Relaxed surfaces of HfGe (Pnma)

Miller indices refer to the conventional cell with roughly a = 14.0 Å, b = 3.9 Å, c = 5.3 Å. A slab's termination, or an adsorbate's site, needn't be the most stable one. Unless it was free, the lattice is the bulk crystal's, which may come from another functional.

A (001) slab (16 Ge and 16 Hf atoms), relaxed in r2SCAN:
32
Lattice="3.8889 0 0 0 13.9999 0 0 0 25.5374" pbc="T T F"
Ge 2.917 9.005 7.604
Hf 0.972 10.821 7.75
Ge 2.917 12.685 8.051
Ge 2.917 5.573 8.833
Hf 0.972 7.477 8.78
Hf 0.972 0.346 8.946
Ge 2.917 2.175 9.493
Hf 0.972 4.057 9.983
Hf 2.917 10.038 10.234
Ge 0.972 11.912 10.357
Ge 0.972 8.421 11.31
Hf 2.917 6.515 11.435
Hf 2.917 13.502 11.385
Ge 0.972 1.425 11.554
Ge 0.972 4.921 12.529
Hf 2.917 2.996 12.595
Hf 0.972 11.004 12.943
Ge 2.917 9.079 13.009
Ge 2.917 12.575 13.983
Hf 0.972 7.485 14.102
Hf 0.972 0.498 14.152
Ge 2.917 5.579 14.227
Ge 2.917 2.088 15.181
Hf 0.972 3.962 15.304
Hf 2.917 9.943 15.555
Ge 0.972 11.825 16.044
Hf 2.917 13.654 16.591
Ge 0.972 8.427 16.704
Hf 2.917 6.523 16.757
Ge 0.972 1.315 17.486
Hf 2.917 3.179 17.787
Ge 0.972 4.995 17.934

A (001) slab with H added as an adsorbate (32 Ge, 1 H and 32 Hf atoms), relaxed in r2SCAN with the first 44 atoms held:
65
Lattice="7.7778 0 0 0 13.9999 0 0 0 25.5374" pbc="T T F"
Ge 2.917 9.005 6.354
Ge 6.806 9.005 6.354
Hf 0.972 10.821 6.5
Hf 4.861 10.821 6.5
Ge 2.917 12.685 6.801
Ge 6.806 12.685 6.801
Hf 0.972 7.477 7.53
Hf 4.861 7.477 7.53
Ge 2.917 5.573 7.583
Ge 6.806 5.573 7.583
Hf 0.972 0.346 7.696
Hf 4.861 0.346 7.696
Ge 2.917 2.175 8.243
Ge 6.806 2.175 8.243
Hf 0.972 4.057 8.733
Hf 4.861 4.057 8.733
Hf 2.917 10.038 8.984
Hf 6.806 10.038 8.984
Ge 0.972 11.912 9.107
Ge 4.861 11.912 9.107
Ge 0.972 8.421 10.06
Ge 4.861 8.421 10.06
Hf 2.917 13.502 10.135
Hf 6.806 13.502 10.135
Hf 2.917 6.515 10.185
Hf 6.806 6.515 10.185
Ge 0.972 1.425 10.304
Ge 4.861 1.425 10.304
Hf 2.917 2.996 11.345
Hf 6.806 2.996 11.345
Ge 0.972 4.921 11.279
Ge 4.861 4.921 11.279
Hf 0.972 11.004 11.693
Hf 4.861 11.004 11.693
Ge 2.917 9.079 11.759
Ge 6.806 9.079 11.759
Ge 2.917 12.575 12.733
Ge 6.806 12.575 12.733
Hf 0.972 0.498 12.902
Hf 4.861 0.498 12.902
Hf 0.972 7.485 12.852
Hf 4.861 7.485 12.852
Ge 2.917 5.579 12.977
Ge 6.806 5.579 12.977
Ge 2.916 2.088 13.933
Ge 6.806 2.096 13.954
Hf 0.984 3.97 14.047
Hf 4.849 3.97 14.046
Hf 2.916 9.942 14.301
Hf 6.806 9.941 14.303
Ge 0.976 11.793 14.828
Ge 4.858 11.79 14.836
Hf 2.917 13.619 15.326
Hf 6.806 13.616 15.318
Hf 2.917 6.542 15.503
Hf 6.805 6.542 15.495
Ge 0.974 8.44 15.459
Ge 4.86 8.44 15.459
Ge 0.973 1.34 16.115
Ge 4.861 1.344 16.102
Hf 2.916 3.215 16.525
Hf 6.806 3.159 16.705
Ge 0.972 5.011 16.665
Ge 4.862 5.011 16.665
H 6.798 2.322 18.366

A (001) slab with H added as an adsorbate (32 Ge, 1 H and 32 Hf atoms), relaxed in r2SCAN with the first 44 atoms held:
65
Lattice="7.7778 0 0 0 13.9999 0 0 0 25.5374" pbc="T T F"
Ge 2.917 9.005 6.354
Ge 6.806 9.005 6.354
Hf 0.972 10.821 6.5
Hf 4.861 10.821 6.5
Ge 2.917 12.685 6.801
Ge 6.806 12.685 6.801
Hf 0.972 7.477 7.53
Hf 4.861 7.477 7.53
Ge 2.917 5.573 7.583
Ge 6.806 5.573 7.583
Hf 0.972 0.346 7.696
Hf 4.861 0.346 7.696
Ge 2.917 2.175 8.243
Ge 6.806 2.175 8.243
Hf 0.972 4.057 8.733
Hf 4.861 4.057 8.733
Hf 2.917 10.038 8.984
Hf 6.806 10.038 8.984
Ge 0.972 11.912 9.107
Ge 4.861 11.912 9.107
Ge 0.972 8.421 10.06
Ge 4.861 8.421 10.06
Hf 2.917 13.502 10.135
Hf 6.806 13.502 10.135
Hf 2.917 6.515 10.185
Hf 6.806 6.515 10.185
Ge 0.972 1.425 10.304
Ge 4.861 1.425 10.304
Hf 2.917 2.996 11.345
Hf 6.806 2.996 11.345
Ge 0.972 4.921 11.279
Ge 4.861 4.921 11.279
Hf 0.972 11.004 11.693
Hf 4.861 11.004 11.693
Ge 2.917 9.079 11.759
Ge 6.806 9.079 11.759
Ge 2.917 12.575 12.733
Ge 6.806 12.575 12.733
Hf 0.972 0.498 12.902
Hf 4.861 0.498 12.902
Hf 0.972 7.485 12.852
Hf 4.861 7.485 12.852
Ge 2.917 5.579 12.977
Ge 6.806 5.579 12.977
Ge 2.93 2.096 13.945
Ge 6.792 2.096 13.945
Hf 0.972 3.962 14.06
Hf 4.861 3.979 14.096
Hf 2.887 9.961 14.299
Hf 6.835 9.961 14.299
Ge 4.861 11.828 14.734
Ge 0.972 11.817 14.968
Hf 2.965 13.653 15.344
Hf 6.757 13.653 15.344
Ge 4.861 8.502 15.449
Hf 2.999 6.562 15.491
Hf 6.723 6.562 15.491
Ge 0.972 8.427 15.464
Ge 0.972 1.367 15.852
Ge 4.861 1.388 16.374
Hf 2.783 3.206 16.625
Hf 6.939 3.206 16.625
Ge 0.972 5.206 16.572
Ge 4.861 4.943 16.704
H 0.972 2.934 17.715

A (001) slab with N added as an adsorbate (32 Ge, 32 Hf and 1 N atoms), relaxed in r2SCAN with the first 44 atoms held:
65
Lattice="7.7778 0 0 0 13.9999 0 0 0 25.5374" pbc="T T F"
Ge 2.917 9.005 6.354
Ge 6.806 9.005 6.354
Hf 0.972 10.821 6.5
Hf 4.861 10.821 6.5
Ge 2.917 12.685 6.801
Ge 6.806 12.685 6.801
Hf 0.972 7.477 7.53
Hf 4.861 7.477 7.53
Ge 2.917 5.573 7.583
Ge 6.806 5.573 7.583
Hf 0.972 0.346 7.696
Hf 4.861 0.346 7.696
Ge 2.917 2.175 8.243
Ge 6.806 2.175 8.243
Hf 0.972 4.057 8.733
Hf 4.861 4.057 8.733
Hf 2.917 10.038 8.984
Hf 6.806 10.038 8.984
Ge 0.972 11.912 9.107
Ge 4.861 11.912 9.107
Ge 0.972 8.421 10.06
Ge 4.861 8.421 10.06
Hf 2.917 13.502 10.135
Hf 6.806 13.502 10.135
Hf 2.917 6.515 10.185
Hf 6.806 6.515 10.185
Ge 0.972 1.425 10.304
Ge 4.861 1.425 10.304
Hf 2.917 2.996 11.345
Hf 6.806 2.996 11.345
Ge 0.972 4.921 11.279
Ge 4.861 4.921 11.279
Hf 0.972 11.004 11.693
Hf 4.861 11.004 11.693
Ge 2.917 9.079 11.759
Ge 6.806 9.079 11.759
Ge 2.917 12.575 12.733
Ge 6.806 12.575 12.733
Hf 0.972 0.498 12.902
Hf 4.861 0.498 12.902
Hf 0.972 7.485 12.852
Hf 4.861 7.485 12.852
Ge 2.917 5.579 12.977
Ge 6.806 5.579 12.977
Ge 2.943 2.104 13.945
Ge 6.779 2.103 13.945
Hf 0.972 3.967 14.044
Hf 4.861 3.988 14.099
Hf 2.887 9.958 14.303
Hf 6.835 9.958 14.303
Ge 4.861 11.859 14.641
Ge 0.972 11.801 15.028
Ge 0.972 8.408 15.449
Hf 2.984 13.644 15.364
Hf 6.738 13.644 15.364
Hf 3.044 6.558 15.49
Hf 6.678 6.559 15.49
Ge 4.861 8.522 15.45
Ge 0.972 1.381 15.687
Ge 4.861 1.323 16.508
Hf 2.688 3.23 16.704
Hf 7.035 3.229 16.706
Ge 4.862 4.917 16.704
Ge 0.972 5.308 16.691
N 0.974 3.654 17.752

A (001) slab with N added as an adsorbate (32 Ge, 32 Hf and 1 N atoms), relaxed in r2SCAN with the first 44 atoms held:
65
Lattice="7.7778 0 0 0 13.9999 0 0 0 25.5374" pbc="T T F"
Ge 2.917 9.005 6.354
Ge 6.806 9.005 6.354
Hf 0.972 10.821 6.5
Hf 4.861 10.821 6.5
Ge 2.917 12.685 6.801
Ge 6.806 12.685 6.801
Hf 0.972 7.477 7.53
Hf 4.861 7.477 7.53
Ge 2.917 5.573 7.583
Ge 6.806 5.573 7.583
Hf 0.972 0.346 7.696
Hf 4.861 0.346 7.696
Ge 2.917 2.175 8.243
Ge 6.806 2.175 8.243
Hf 0.972 4.057 8.733
Hf 4.861 4.057 8.733
Hf 2.917 10.038 8.984
Hf 6.806 10.038 8.984
Ge 0.972 11.912 9.107
Ge 4.861 11.912 9.107
Ge 0.972 8.421 10.06
Ge 4.861 8.421 10.06
Hf 2.917 13.502 10.135
Hf 6.806 13.502 10.135
Hf 2.917 6.515 10.185
Hf 6.806 6.515 10.185
Ge 0.972 1.425 10.304
Ge 4.861 1.425 10.304
Hf 2.917 2.996 11.345
Hf 6.806 2.996 11.345
Ge 0.972 4.921 11.279
Ge 4.861 4.921 11.279
Hf 0.972 11.004 11.693
Hf 4.861 11.004 11.693
Ge 2.917 9.079 11.759
Ge 6.806 9.079 11.759
Ge 2.917 12.575 12.733
Ge 6.806 12.575 12.733
Hf 0.972 0.498 12.902
Hf 4.861 0.498 12.902
Hf 0.972 7.485 12.852
Hf 4.861 7.485 12.852
Ge 2.917 5.579 12.977
Ge 6.806 5.579 12.977
Ge 2.875 2.073 13.98
Ge 6.848 2.073 13.98
Hf 0.972 3.975 14.065
Hf 4.861 3.976 14.066
Hf 2.948 9.952 14.325
Hf 6.775 9.952 14.325
Ge 0.972 11.849 14.401
Ge 4.861 11.855 15.07
Ge 0.972 8.452 15.443
Hf 2.898 6.533 15.494
Hf 6.824 6.533 15.494
Ge 4.861 8.42 15.459
Hf 2.67 13.675 15.533
Hf 7.052 13.675 15.533
Ge 4.861 1.396 15.816
Hf 2.946 3.238 16.572
Hf 6.776 3.238 16.572
Ge 0.972 5.006 16.656
Ge 4.861 5.058 16.735
N 0.972 13.647 16.687
Ge 0.972 1.472 17.143

A (001) slab (32 Ge and 32 Hf atoms), relaxed in r2SCAN with the first 44 atoms held:
64
Lattice="7.7778 0 0 0 13.9999 0 0 0 25.5374" pbc="T T F"
Ge 2.917 9.005 6.354
Ge 6.806 9.005 6.354
Hf 0.972 10.821 6.5
Hf 4.861 10.821 6.5
Ge 2.917 12.685 6.801
Ge 6.806 12.685 6.801
Hf 0.972 7.477 7.53
Hf 4.861 7.477 7.53
Ge 2.917 5.573 7.583
Ge 6.806 5.573 7.583
Hf 0.972 0.346 7.696
Hf 4.861 0.346 7.696
Ge 2.917 2.175 8.243
Ge 6.806 2.175 8.243
Hf 0.972 4.057 8.733
Hf 4.861 4.057 8.733
Hf 2.917 10.038 8.984
Hf 6.806 10.038 8.984
Ge 0.972 11.912 9.107
Ge 4.861 11.912 9.107
Ge 0.972 8.421 10.06
Ge 4.861 8.421 10.06
Hf 2.917 13.502 10.135
Hf 6.806 13.502 10.135
Hf 2.917 6.515 10.185
Hf 6.806 6.515 10.185
Ge 0.972 1.425 10.304
Ge 4.861 1.425 10.304
Hf 2.917 2.996 11.345
Hf 6.806 2.996 11.345
Ge 0.972 4.921 11.279
Ge 4.861 4.921 11.279
Hf 0.972 11.004 11.693
Hf 4.861 11.004 11.693
Ge 2.917 9.079 11.759
Ge 6.806 9.079 11.759
Ge 2.917 12.575 12.733
Ge 6.806 12.575 12.733
Hf 0.972 0.498 12.902
Hf 4.861 0.498 12.902
Hf 0.972 7.485 12.852
Hf 4.861 7.485 12.852
Ge 2.917 5.579 12.977
Ge 6.806 5.579 12.977
Ge 2.925 2.088 13.933
Ge 6.797 2.088 13.933
Hf 0.972 3.963 14.054
Hf 4.861 3.963 14.05
Hf 2.918 9.944 14.308
Hf 6.804 9.944 14.308
Ge 4.861 11.841 14.749
Ge 0.972 11.808 14.861
Hf 2.935 13.651 15.347
Hf 6.787 13.651 15.347
Hf 2.911 6.527 15.503
Hf 6.811 6.527 15.503
Ge 0.972 8.433 15.457
Ge 4.861 8.427 15.455
Ge 0.972 1.357 16.091
Ge 4.861 1.27 16.375
Hf 2.938 3.177 16.537
Hf 6.784 3.177 16.536
Ge 0.972 4.983 16.698
Ge 4.861 4.999 16.668
